Relaxed structures from a DFT study of these cases:
- the reaction Y(NH3)* + NH3(g) → Y(NH3)2* at a top Y atom (originally bonded to 8 F) on YF3(010)
- the reaction Y(NH3)2* + 3 F* → Y vacancy + YF3(NH3)2(g) at a top Y atom (originally bonded to 8 F) on YF3(010)
- the reaction Y* + 3 F* → Y vacancy + YF3(g) at a top Y atom (originally bonded to 8 F) on YF3(010)
- the reaction Y* + 3 F* + 2 NH3(g) → Y vacancy + YF3(NH3)2(g) at a top Y atom (originally bonded to 8 F) on YF3(010)
- the etch reaction YF3(s) + 2 NH3(g) → YF3(NH3)2(g) of bulk YF3 (Pnma)
- a top Y atom (originally bonded to 8 F) carrying 1 NH3 on YF3(010)
- a top Y atom (originally bonded to 8 F) carrying 2 NH3 on YF3(010)

They can include metastable forms and reference structures, such as a clean host or a free molecule. Learned potentials proposed many of the starting structures, and made any amorphous part.

A slab (108 F, 6 H, 2 N and 36 Y atoms), relaxed in r2SCAN+rVV10 with the first 36 atoms held:
152
Lattice="13.0249 0 0 4.3416 12.7437 0 0 0 30" pbc="T T F"
F 1.567 1.014 6
F 5.909 1.014 6
F 10.25 1.014 6
F 4.946 4.2 6
F 9.287 4.2 6
F 13.629 4.2 6
F 5.909 7.386 6
F 10.25 7.386 6
F 14.592 7.386 6
F 4.946 10.572 6
F 9.287 10.572 6
F 13.629 10.572 6
F 3.89 0.137 7.216
F 8.231 0.137 7.216
F 12.573 0.137 7.216
F 2.623 3.323 7.216
F 6.965 3.323 7.216
F 11.306 3.323 7.216
F 3.889 6.509 7.216
F 8.231 6.509 7.216
F 12.573 6.509 7.216
F 6.965 9.695 7.216
F 11.306 9.695 7.216
F 15.648 9.695 7.216
Y 4.694 2.387 7.258
Y 9.035 2.386 7.258
Y 13.377 2.387 7.258
Y 6.161 5.572 7.258
Y 10.502 5.572 7.258
Y 14.844 5.572 7.258
Y 4.694 8.758 7.258
Y 9.035 8.758 7.258
Y 13.377 8.758 7.258
Y 6.161 11.944 7.258
Y 10.502 11.944 7.258
Y 14.844 11.944 7.258
F 1.613 1.058 8.572
F 5.975 1.072 8.575
F 10.294 1.055 8.577
F 4.901 4.239 8.569
F 9.23 4.243 8.586
F 13.592 4.232 8.579
F 5.956 7.413 8.58
F 10.282 7.426 8.589
F 14.645 7.428 8.57
F 4.892 10.611 8.566
F 9.24 10.615 8.566
F 13.57 10.619 8.564
F 11.384 5.327 9.344
F 3.811 2.141 9.373
F 12.48 2.148 9.401
F 8.171 2.17 9.425
F 2.704 5.33 9.385
F 7.031 5.307 9.425
F 3.814 8.502 9.385
F 8.14 8.519 9.383
F 12.492 8.505 9.389
F 7.032 11.694 9.376
F 11.375 11.715 9.382
F 15.707 11.694 9.385
Y 12.716 10.391 10.647
Y 2.463 0.829 10.672
Y 11.142 0.823 10.695
Y 6.831 0.853 10.692
F 1.79 3.041 10.725
F 10.444 3.023 10.736
F 6.153 3.051 10.709
Y 4.065 4.003 10.665
Y 8.426 4.047 10.729
Y 12.701 4.039 10.699
F 4.719 6.22 10.696
F 13.407 6.231 10.685
F 9.027 6.253 10.702
Y 6.804 7.185 10.705
Y 15.467 7.197 10.677
F 6.117 9.394 10.696
F 10.489 9.432 10.695
F 14.808 9.408 10.674
Y 4.049 10.379 10.661
Y 8.4 10.391 10.659
F 4.71 12.601 10.663
F 9.076 12.606 10.665
F 13.393 12.627 10.679
Y 11.115 7.168 10.757
F 11.298 5.272 11.849
F 3.861 2.112 11.943
F 2.687 5.289 11.949
F 8.179 8.516 11.949
F 12.561 8.525 11.95
F 7.033 11.681 11.947
F 12.482 2.146 11.99
F 3.779 8.509 11.978
F 11.397 11.703 11.966
F 15.732 11.665 11.959
F 8.22 2.253 12.061
F 7.109 5.303 12.067
F 1.602 1.009 12.764
F 10.29 0.954 12.843
F 6.002 1.056 12.786
F 4.855 4.273 12.783
F 14.588 7.304 12.84
F 5.924 7.392 12.8
F 4.878 10.628 12.776
F 13.603 10.632 12.771
F 9.243 10.655 12.758
F 13.493 4.299 12.878
F 10.456 7.526 12.896
F 9.203 4.345 13.592
F 2.579 3.189 13.989
Y 9.097 8.798 14.032
Y 13.359 8.796 14.016
F 3.893 0.146 14.097
F 12.603 0.084 14.129
Y 13.346 2.318 14.093
Y 4.707 2.369 14.076
Y 1.991 5.387 14.069
Y 4.738 8.782 14.072
F 6.968 9.717 14.114
Y 6.186 11.932 14.083
Y 14.918 11.857 14.119
Y 10.492 11.96 14.098
F 8.207 0.066 14.185
F 6.824 3.238 14.206
Y 6.094 5.563 14.206
F 3.79 6.631 14.221
F 8.104 6.784 14.173
F 15.614 9.526 14.186
F 11.344 9.749 14.161
Y 9.068 2.227 14.263
F 11.299 2.888 14.444
F 13.74 6.933 15.151
F 4.593 4.253 15.283
F 4.916 10.589 15.348
F 9.282 10.606 15.35
F 1.575 0.975 15.366
F 5.863 0.984 15.391
F 13.796 4.1 15.428
F 5.79 7.461 15.425
F 13.67 10.478 15.375
F 10.222 0.706 15.495
Y 9.408 5.485 15.499
F 10.033 7.608 15.66
F 7.297 5.206 15.958
F 9.23 3.388 16.101
H 12.346 4.846 16.109
N 11.569 5.256 16.636
H 11.911 6.148 16.98
H 11.441 4.646 17.438
H 7.97 6.481 17.809
N 8.884 6.048 17.899
H 8.737 5.206 18.447
H 9.47 6.677 18.434

A slab (108 F, 6 H, 2 N and 36 Y atoms), relaxed in r2SCAN+rVV10 with the first 36 atoms held:
152
Lattice="13.0249 0 0 4.3416 12.7437 0 0 0 30" pbc="T T F"
F 1.567 1.014 6
F 5.909 1.014 6
F 10.25 1.014 6
F 4.946 4.2 6
F 9.287 4.2 6
F 13.629 4.2 6
F 5.909 7.386 6
F 10.25 7.386 6
F 14.592 7.386 6
F 4.946 10.572 6
F 9.287 10.572 6
F 13.629 10.572 6
F 3.89 0.137 7.216
F 8.231 0.137 7.216
F 12.573 0.137 7.216
F 2.623 3.323 7.216
F 6.965 3.323 7.216
F 11.306 3.323 7.216
F 3.889 6.509 7.216
F 8.231 6.509 7.216
F 12.573 6.509 7.216
F 6.965 9.695 7.216
F 11.306 9.695 7.216
F 15.648 9.695 7.216
Y 4.694 2.387 7.258
Y 9.035 2.386 7.258
Y 13.377 2.387 7.258
Y 6.161 5.572 7.258
Y 10.502 5.572 7.258
Y 14.844 5.572 7.258
Y 4.694 8.758 7.258
Y 9.035 8.758 7.258
Y 13.377 8.758 7.258
Y 6.161 11.944 7.258
Y 10.502 11.944 7.258
Y 14.844 11.944 7.258
F 10.298 7.422 8.549
F 1.606 1.057 8.576
F 5.977 1.073 8.573
F 10.296 1.051 8.585
F 4.909 4.244 8.567
F 9.238 4.243 8.589
F 13.595 4.23 8.585
F 5.964 7.425 8.583
F 14.653 7.434 8.563
F 4.905 10.604 8.578
F 9.232 10.618 8.564
F 13.567 10.613 8.572
F 11.393 5.304 9.324
F 3.81 2.153 9.372
F 8.186 2.164 9.423
F 12.474 2.155 9.414
F 2.711 5.34 9.386
F 7.052 5.32 9.421
F 3.815 8.516 9.401
F 8.167 8.509 9.389
F 12.501 8.499 9.381
F 7.033 11.7 9.384
F 11.376 11.71 9.383
F 15.714 11.685 9.388
F 13.406 6.242 10.629
Y 11.14 7.147 10.599
F 10.484 9.427 10.637
Y 2.465 0.841 10.679
Y 6.836 0.85 10.69
Y 11.141 0.812 10.716
F 1.784 3.058 10.726
F 6.167 3.057 10.698
Y 4.076 4.024 10.665
Y 8.43 4.032 10.74
Y 12.709 4.038 10.728
F 4.739 6.236 10.69
F 9.075 6.241 10.695
Y 6.84 7.191 10.714
Y 15.466 7.207 10.69
F 6.178 9.393 10.742
F 14.745 9.362 10.674
Y 4.059 10.382 10.68
Y 8.406 10.395 10.684
Y 12.699 10.379 10.676
F 4.691 12.604 10.688
F 9.078 12.613 10.668
F 13.389 12.599 10.69
F 10.469 3.065 10.767
F 3.861 2.146 11.934
F 11.332 5.412 11.868
F 15.668 11.606 11.948
F 7.03 11.705 11.944
F 12.483 2.148 11.995
F 8.235 2.231 12.045
F 2.69 5.322 11.953
F 7.119 5.308 12.031
F 12.277 8.44 12.006
F 3.756 8.523 11.99
F 8.381 8.458 11.969
F 11.374 11.701 11.967
F 10.289 0.921 12.841
F 1.602 1.03 12.765
F 6.003 1.095 12.77
F 4.881 4.312 12.767
F 5.955 7.425 12.774
F 13.531 10.442 12.801
F 4.889 10.639 12.773
F 9.202 10.676 12.78
F 13.503 4.305 12.88
F 14.467 7.318 12.851
F 9.262 4.341 13.515
F 8.27 6.772 13.949
F 2.61 3.216 14
F 12.581 0.045 14.123
F 3.883 0.225 14.072
Y 13.352 2.311 14.107
Y 4.73 2.43 14.07
Y 2.013 5.411 14.083
Y 13.039 8.606 14.092
Y 4.736 8.803 14.09
F 6.976 9.717 14.052
Y 14.837 11.76 14.118
Y 6.184 11.949 14.093
Y 10.433 12.024 14.1
F 8.186 0.045 14.167
F 6.868 3.264 14.181
Y 6.191 5.593 14.176
F 3.791 6.678 14.208
F 11.024 7.323 14.199
Y 9.042 8.86 14.198
F 11.175 9.852 14.193
Y 9.107 2.249 14.263
F 15.715 9.64 14.263
F 11.319 2.871 14.425
F 4.666 4.313 15.268
F 13.85 6.909 15.251
F 13.555 10.314 15.348
F 1.56 0.98 15.378
F 5.857 1.048 15.395
F 13.82 4.095 15.424
Y 9.584 5.626 15.416
F 5.877 7.47 15.365
F 5.033 10.585 15.387
F 9.14 10.742 15.375
F 10.199 0.661 15.477
F 7.458 5.303 15.858
F 9.34 3.494 16.024
H 12.499 5.012 16.134
F 9.292 7.783 16.063
N 11.689 5.376 16.639
H 12.001 6.221 17.106
H 11.484 4.692 17.36
N 9.01 5.707 17.894
H 8.334 6.464 17.887
H 8.492 4.848 18.045
H 9.616 5.855 18.692

A slab (108 F, 6 H, 2 N and 36 Y atoms), relaxed in r2SCAN+rVV10 with the first 36 atoms held:
152
Lattice="13.0249 0 0 4.3416 12.7437 0 0 0 30" pbc="T T F"
F 1.567 1.014 6
F 5.909 1.014 6
F 10.25 1.014 6
F 4.946 4.2 6
F 9.287 4.2 6
F 13.629 4.2 6
F 5.909 7.386 6
F 10.25 7.386 6
F 14.592 7.386 6
F 4.946 10.572 6
F 9.287 10.572 6
F 13.629 10.572 6
F 3.89 0.137 7.216
F 8.231 0.137 7.216
F 12.573 0.137 7.216
F 2.623 3.323 7.216
F 6.965 3.323 7.216
F 11.306 3.323 7.216
F 3.889 6.509 7.216
F 8.231 6.509 7.216
F 12.573 6.509 7.216
F 6.965 9.695 7.216
F 11.306 9.695 7.216
F 15.648 9.695 7.216
Y 4.694 2.387 7.258
Y 9.035 2.386 7.258
Y 13.377 2.387 7.258
Y 6.161 5.572 7.258
Y 10.502 5.572 7.258
Y 14.844 5.572 7.258
Y 4.694 8.758 7.258
Y 9.035 8.758 7.258
Y 13.377 8.758 7.258
Y 6.161 11.944 7.258
Y 10.502 11.944 7.258
Y 14.844 11.944 7.258
F 1.61 1.057 8.57
F 5.979 1.073 8.573
F 10.297 1.06 8.576
F 4.9 4.241 8.566
F 9.231 4.242 8.588
F 13.589 4.234 8.581
F 5.955 7.415 8.578
F 10.285 7.425 8.589
F 14.643 7.427 8.572
F 4.888 10.614 8.563
F 9.243 10.612 8.565
F 13.57 10.618 8.564
F 3.81 2.136 9.362
F 8.179 2.168 9.432
F 12.477 2.16 9.405
F 2.699 5.327 9.385
F 7.032 5.312 9.419
F 11.378 5.327 9.365
F 3.808 8.503 9.383
F 8.146 8.513 9.382
F 12.492 8.506 9.395
F 7.038 11.69 9.37
F 11.378 11.714 9.383
F 15.7 11.698 9.385
F 4.711 12.602 10.647
Y 2.467 0.817 10.663
Y 11.144 0.833 10.696
Y 6.832 0.851 10.691
F 1.796 3.033 10.722
F 6.154 3.049 10.695
Y 4.058 3.998 10.654
Y 8.411 4.049 10.731
Y 12.717 4.044 10.713
F 4.711 6.221 10.693
F 9.033 6.246 10.716
F 13.405 6.234 10.676
Y 6.8 7.187 10.703
Y 15.465 7.191 10.688
F 6.116 9.396 10.684
F 10.495 9.431 10.691
F 14.8 9.406 10.678
Y 4.046 10.384 10.652
Y 8.407 10.384 10.659
Y 12.721 10.393 10.652
F 9.088 12.597 10.659
F 13.392 12.632 10.679
F 10.444 3.042 10.764
Y 11.112 7.182 10.753
F 3.88 2.088 11.918
F 11.327 5.302 11.889
F 8.174 8.518 11.948
F 7.052 11.669 11.939
F 12.496 2.147 11.99
F 2.689 5.273 11.952
F 3.769 8.526 11.97
F 12.556 8.527 11.969
F 11.401 11.702 11.97
F 15.735 11.676 11.955
F 8.202 2.268 12.081
F 7.079 5.306 12.055
F 1.601 0.973 12.746
F 10.279 0.957 12.834
F 6.018 1.063 12.792
F 4.847 4.257 12.76
F 14.575 7.27 12.841
F 5.917 7.418 12.778
F 4.887 10.649 12.758
F 9.264 10.64 12.761
F 13.604 10.642 12.776
F 13.517 4.3 12.9
F 10.431 7.54 12.91
F 9.155 4.343 13.618
F 2.566 3.109 13.906
H 11.455 5.798 13.863
Y 13.417 8.807 14.022
F 3.91 0.145 14.065
F 12.616 0.086 14.142
Y 13.393 2.292 14.096
Y 4.693 2.357 14.058
Y 2.085 5.329 14.117
F 3.817 6.677 14.14
F 8.034 6.763 14.133
Y 4.735 8.812 14.055
Y 9.065 8.801 14.057
F 6.964 9.722 14.1
Y 6.208 11.922 14.081
Y 14.927 11.877 14.121
Y 10.504 11.951 14.101
F 8.206 0.075 14.184
Y 6.015 5.598 14.199
F 15.624 9.561 14.158
F 11.358 9.709 14.217
Y 9.07 2.231 14.266
F 6.743 3.303 14.264
F 11.319 2.805 14.42
H 11.823 4.593 14.874
N 11.502 5.556 14.856
F 4.355 4.347 15.193
F 13.973 7.01 15.22
H 12.22 6.111 15.307
F 4.922 10.604 15.341
F 9.261 10.631 15.337
F 1.623 0.955 15.364
F 5.857 0.988 15.382
F 13.863 4.053 15.438
F 5.762 7.5 15.41
F 13.698 10.495 15.377
F 10.208 0.711 15.504
Y 9.228 5.527 15.545
F 9.722 7.667 15.827
F 7.127 5.264 16.038
F 9.196 3.402 16.091
N 9.457 5.561 18.015
H 8.538 5.279 18.345
H 10.115 4.884 18.383
H 9.667 6.461 18.432

A slab (108 F, 6 H, 2 N and 36 Y atoms), relaxed in r2SCAN+rVV10 with the first 36 atoms held:
152
Lattice="13.0249 0 0 4.3416 12.7437 0 0 0 30" pbc="T T F"
F 1.567 1.014 6
F 5.909 1.014 6
F 10.25 1.014 6
F 4.946 4.2 6
F 9.287 4.2 6
F 13.629 4.2 6
F 5.909 7.386 6
F 10.25 7.386 6
F 14.592 7.386 6
F 4.946 10.572 6
F 9.287 10.572 6
F 13.629 10.572 6
F 3.89 0.137 7.216
F 8.231 0.137 7.216
F 12.573 0.137 7.216
F 2.623 3.323 7.216
F 6.965 3.323 7.216
F 11.306 3.323 7.216
F 3.889 6.509 7.216
F 8.231 6.509 7.216
F 12.573 6.509 7.216
F 6.965 9.695 7.216
F 11.306 9.695 7.216
F 15.648 9.695 7.216
Y 4.694 2.387 7.258
Y 9.035 2.386 7.258
Y 13.377 2.387 7.258
Y 6.161 5.572 7.258
Y 10.502 5.572 7.258
Y 14.844 5.572 7.258
Y 4.694 8.758 7.258
Y 9.035 8.758 7.258
Y 13.377 8.758 7.258
Y 6.161 11.944 7.258
Y 10.502 11.944 7.258
Y 14.844 11.944 7.258
F 1.607 1.065 8.572
F 5.959 1.057 8.563
F 10.305 1.068 8.581
F 4.904 4.235 8.566
F 9.242 4.234 8.593
F 13.587 4.236 8.581
F 5.967 7.418 8.57
F 10.286 7.422 8.581
F 14.657 7.432 8.566
F 4.886 10.626 8.562
F 9.22 10.626 8.563
F 13.589 10.608 8.572
F 3.808 2.142 9.385
F 8.156 2.147 9.398
F 12.494 2.169 9.447
F 2.712 5.323 9.378
F 7.043 5.294 9.4
F 11.384 5.333 9.386
F 3.834 8.514 9.378
F 8.155 8.513 9.374
F 12.503 8.5 9.385
F 7.01 11.712 9.398
F 11.388 11.683 9.364
F 15.717 11.723 9.395
Y 6.8 0.794 10.649
Y 2.44 0.855 10.684
Y 11.126 0.859 10.717
F 6.131 3.012 10.7
F 1.797 3.062 10.735
F 10.44 3.051 10.739
Y 4.087 4.011 10.666
Y 8.407 4.001 10.744
Y 12.735 4.072 10.725
F 4.731 6.232 10.665
F 9.034 6.211 10.723
F 13.44 6.234 10.672
Y 2.478 7.2 10.668
Y 6.821 7.175 10.675
Y 11.113 7.205 10.727
F 6.133 9.434 10.677
F 10.489 9.436 10.659
F 14.848 9.412 10.672
Y 4.052 10.404 10.66
Y 8.381 10.395 10.66
Y 12.746 10.362 10.676
F 4.705 12.644 10.697
F 9.068 12.594 10.655
F 13.404 12.59 10.681
F 2.744 5.305 11.938
F 11.366 5.348 11.95
F 8.148 8.533 11.919
F 3.862 2.108 11.97
F 8.131 2.07 11.957
F 7.012 5.249 11.986
F 3.844 8.526 11.963
F 12.594 8.481 11.96
F 11.382 11.644 11.954
F 15.731 11.712 11.965
F 7.069 11.764 11.998
F 12.435 2.242 12.077
F 5.994 0.98 12.791
F 1.585 1.113 12.796
F 4.821 4.274 12.813
F 14.686 7.286 12.83
F 6.006 7.426 12.755
F 10.371 7.617 12.79
F 9.235 10.587 12.771
F 13.655 10.56 12.782
F 4.891 10.701 12.764
F 10.244 1.011 12.864
F 13.617 4.372 12.901
F 9.157 3.996 13.176
H 11.915 6.176 13.533
F 8.271 6.551 13.804
Y 8.98 8.703 14.044
Y 4.826 8.831 14.047
Y 4.715 2.364 14.069
F 2.606 3.195 14.096
F 6.791 3.278 14.098
Y 2.215 5.448 14.121
Y 13.5 8.719 14.079
F 15.737 9.605 14.122
F 6.964 9.802 14.059
Y 10.485 11.823 14.094
Y 14.949 11.845 14.115
Y 6.146 12.042 14.101
F 12.583 12.522 14.129
F 12.579 0.199 14.151
Y 8.657 1.963 14.172
Y 13.33 2.491 14.155
Y 6.203 5.595 14.185
F 4.051 6.637 14.182
F 11.39 9.661 14.234
F 3.925 0.17 14.26
N 12.199 6.588 14.423
F 11.421 3.52 14.568
H 11.42 7.049 14.894
Y 9.699 5.157 14.983
H 12.617 5.885 15.025
F 6.186 1.021 15.261
F 4.68 4.262 15.294
F 14.637 7.203 15.342
F 6.091 7.55 15.309
F 4.946 10.656 15.341
F 10.146 0.78 15.396
F 1.523 1.086 15.4
F 13.8 10.443 15.413
F 9.272 10.505 15.355
F 13.846 4.34 15.469
F 9.846 7.355 15.604
F 9.124 3.227 15.816
F 7.662 5.252 15.776
H 12.02 4.708 16.847
N 11.059 4.974 17.054
H 10.645 4.184 17.542
H 11.085 5.755 17.7

A slab (108 F, 6 H, 2 N and 36 Y atoms), relaxed in r2SCAN+rVV10 with the first 36 atoms held:
152
Lattice="13.0249 0 0 4.3416 12.7437 0 0 0 30" pbc="T T F"
F 1.567 1.014 6
F 5.909 1.014 6
F 10.25 1.014 6
F 4.946 4.2 6
F 9.287 4.2 6
F 13.629 4.2 6
F 5.909 7.386 6
F 10.25 7.386 6
F 14.592 7.386 6
F 4.946 10.572 6
F 9.287 10.572 6
F 13.629 10.572 6
F 3.89 0.137 7.216
F 8.231 0.137 7.216
F 12.573 0.137 7.216
F 2.623 3.323 7.216
F 6.965 3.323 7.216
F 11.306 3.323 7.216
F 3.889 6.509 7.216
F 8.231 6.509 7.216
F 12.573 6.509 7.216
F 6.965 9.695 7.216
F 11.306 9.695 7.216
F 15.648 9.695 7.216
Y 4.694 2.387 7.258
Y 9.035 2.386 7.258
Y 13.377 2.387 7.258
Y 6.161 5.572 7.258
Y 10.502 5.572 7.258
Y 14.844 5.572 7.258
Y 4.694 8.758 7.258
Y 9.035 8.758 7.258
Y 13.377 8.758 7.258
Y 6.161 11.944 7.258
Y 10.502 11.944 7.258
Y 14.844 11.944 7.258
F 1.628 1.055 8.57
F 5.959 1.06 8.569
F 10.297 1.053 8.569
F 4.892 4.238 8.571
F 9.237 4.244 8.578
F 13.584 4.239 8.569
F 5.955 7.422 8.575
F 10.293 7.427 8.584
F 14.658 7.437 8.561
F 4.892 10.621 8.569
F 9.237 10.616 8.573
F 13.574 10.618 8.567
F 3.826 2.136 9.399
F 12.505 2.132 9.385
F 8.155 2.158 9.403
F 2.701 5.327 9.382
F 7.024 5.316 9.412
F 11.384 5.331 9.373
F 3.826 8.524 9.386
F 8.145 8.52 9.389
F 12.508 8.503 9.398
F 7.038 11.689 9.393
F 11.371 11.706 9.385
F 15.717 11.702 9.392
Y 2.475 0.819 10.67
Y 6.796 0.838 10.676
Y 11.137 0.832 10.672
F 1.798 3.033 10.695
F 6.11 3.041 10.713
F 10.483 3.021 10.671
Y 4.052 4.013 10.679
Y 8.432 4.044 10.732
Y 12.715 4.034 10.673
F 4.704 6.234 10.693
F 9.036 6.248 10.684
F 13.446 6.237 10.683
Y 2.473 7.219 10.654
Y 6.801 7.196 10.689
F 6.126 9.42 10.693
F 10.489 9.427 10.688
F 14.826 9.437 10.682
Y 4.056 10.404 10.682
Y 8.406 10.372 10.69
Y 12.719 10.386 10.661
F 4.732 12.605 10.68
F 9.055 12.608 10.688
F 13.399 12.603 10.682
Y 11.134 7.169 10.763
F 11.426 5.298 11.933
F 3.792 2.146 12.015
F 8.13 2.123 11.969
F 12.516 2.121 11.975
F 2.674 5.324 11.957
F 7.025 5.339 12.02
F 3.817 8.544 11.972
F 8.141 8.497 11.974
F 12.553 8.541 11.976
F 7.056 11.684 11.986
F 11.365 11.697 11.977
F 15.732 11.728 11.996
F 1.638 1.01 12.8
F 5.947 1.044 12.811
F 10.285 1.077 12.8
F 4.843 4.25 12.822
F 9.261 4.193 12.812
F 13.588 4.216 12.803
F 5.912 7.438 12.803
F 10.351 7.488 12.813
F 14.701 7.459 12.796
F 4.892 10.65 12.807
F 9.244 10.572 12.813
F 13.583 10.668 12.791
Y 13.412 2.332 14.039
Y 8.977 2.435 14.044
Y 14.861 5.596 14.027
Y 4.701 2.384 14.117
Y 6.113 5.608 14.133
F 3.849 6.499 14.113
F 12.66 6.58 14.101
Y 9.058 8.636 14.09
Y 4.688 8.785 14.102
Y 13.426 8.819 14.054
Y 6.206 11.901 14.116
Y 10.493 11.906 14.107
Y 14.819 12.002 14.113
F 3.897 0.119 14.18
F 8.226 0.128 14.156
F 12.543 0.18 14.188
F 11.326 3.168 14.224
F 6.902 3.321 14.159
F 6.95 9.674 14.159
F 11.377 9.694 14.215
F 15.642 9.715 14.15
F 2.549 3.349 14.256
F 7.988 6.697 14.328
Y 11.117 5.275 15.058
F 13.382 4.334 15.317
F 1.569 1.007 15.376
F 5.903 0.999 15.381
F 10.188 1.079 15.427
F 4.904 4.192 15.401
F 9.219 4.179 15.426
F 14.579 7.372 15.42
F 9.307 10.505 15.37
F 4.943 10.598 15.386
F 13.669 10.595 15.396
F 10.229 7.261 15.464
F 5.703 7.396 15.452
H 10.949 2.734 16.633
H 13.157 6.787 16.639
N 11.236 3.635 17.018
N 12.268 6.425 16.988
H 11.686 7.225 17.216
H 12.143 3.5 17.453
H 10.569 3.838 17.756
H 12.476 5.943 17.854

A molecule (3 F, 6 H, 2 N and 1 Y atoms), relaxed in r2SCAN+rVV10:
12
pbc="F F F"
Y 0.015 -0.001 0.015
F -0.96 -1.759 0.342
F -0.611 1.247 -1.469
F 1.616 0.509 1.166
N 1.529 -1.161 -1.623
H 1.296 -2.144 -1.706
H 2.504 -1.103 -1.349
H 1.449 -0.751 -2.547
N -1.536 1.161 1.617
H -2.223 0.521 2.001
H -2.044 1.908 1.156
H -1.037 1.572 2.398
